Relaxed structures: Im-3m V(100) on P213 CoSi(100)

2 cells of V(100) on 1 of CoSi(100), with [011] along [010]; the film is strained by +3.9% and +3.9% in the plane and −3.6% along its normal. The learned potential PET-MAD placed the film on the substrate, for up to three pairs of terminations. DFT then relaxed up to 6 Å on each side of the interface, with the rest of the substrate held and the rest of the film rigid, and the same atoms of each slab alone.

The interface (12 Co, 12 Si and 16 V atoms), relaxed in r2SCAN+rVV10:
40
Lattice="4.3759 0 0 0 4.3759 0 0 0 38.4" pbc="T T F"
Co 0.473 1.757 7.737
Si 2.671 2.561 7.671
Si 0.418 3.941 8.313
Co 2.644 0.418 8.546
Si 3.968 1.772 9.813
Co 1.739 2.651 9.825
Si 1.769 0.405 10.627
Co 3.916 3.902 10.707
Co 0.455 1.722 11.959
Si 2.596 2.591 12
Si 0.41 3.966 12.814
Co 2.644 0.456 12.859
Co 1.732 2.644 14.136
Si 3.966 1.778 14.182
Si 1.781 0.407 14.999
Co 3.92 3.919 15.051
Co 0.46 1.724 16.313
Si 2.601 2.603 16.371
Co 2.63 0.463 17.245
Si 0.396 3.978 17.206
Si 3.983 1.762 18.533
Co 1.722 2.698 18.483
Co 3.923 3.846 19.442
Si 1.774 0.623 19.514
V 3.985 1.258 21.003
V 1.771 3.092 20.979
V 1.806 1.095 22.279
V 3.985 3.31 22.328
V 4.007 1.122 23.742
V 1.826 3.308 23.741
V 1.829 1.12 25.175
V 4.018 3.311 25.178
V 4.01 1.121 26.565
V 1.823 3.309 26.565
V 1.822 1.12 28.032
V 4.01 3.307 28.032
V 4.009 1.118 29.486
V 1.821 3.305 29.486
V 1.82 1.114 30.719
V 4.008 3.302 30.719

The slab of P213 CoSi(100) alone (12 Co and 12 Si atoms), relaxed in r2SCAN+rVV10:
24
Lattice="4.3759 0 0 0 4.3759 0 0 0 25.6" pbc="T T F"
Co 0.473 1.757 7.038
Si 2.671 2.561 6.972
Si 0.418 3.941 7.615
Co 2.644 0.418 7.848
Si 3.968 1.772 9.114
Co 1.739 2.651 9.127
Si 1.769 0.405 9.928
Co 3.916 3.902 10.008
Co 0.455 1.722 11.26
Si 2.596 2.591 11.301
Si 0.41 3.966 12.115
Co 2.644 0.456 12.161
Co 1.732 2.644 13.438
Si 3.966 1.778 13.483
Si 1.778 0.409 14.297
Co 3.922 3.918 14.344
Co 0.455 1.718 15.631
Si 2.604 2.595 15.682
Co 2.625 0.461 16.511
Si 0.4 3.96 16.492
Co 1.717 2.605 17.794
Si 3.942 1.765 18.002
Si 1.682 0.383 18.621
Co 3.878 3.947 18.584

The strained slab of Im-3m V(100) alone (16 V atoms), relaxed in r2SCAN+rVV10:
16
Lattice="4.3759 0 0 0 4.3759 0 0 0 23.04" pbc="T T F"
V 3.989 1.138 6.686
V 1.801 3.326 6.686
V 1.802 1.14 7.902
V 3.99 3.328 7.902
V 3.99 1.141 9.366
V 1.802 3.329 9.366
V 1.803 1.142 10.818
V 3.991 3.33 10.818
V 3.992 1.143 12.211
V 1.804 3.331 12.211
V 1.803 1.141 13.678
V 3.991 3.329 13.678
V 3.99 1.139 15.132
V 1.802 3.327 15.132
V 1.801 1.136 16.365
V 3.989 3.324 16.365
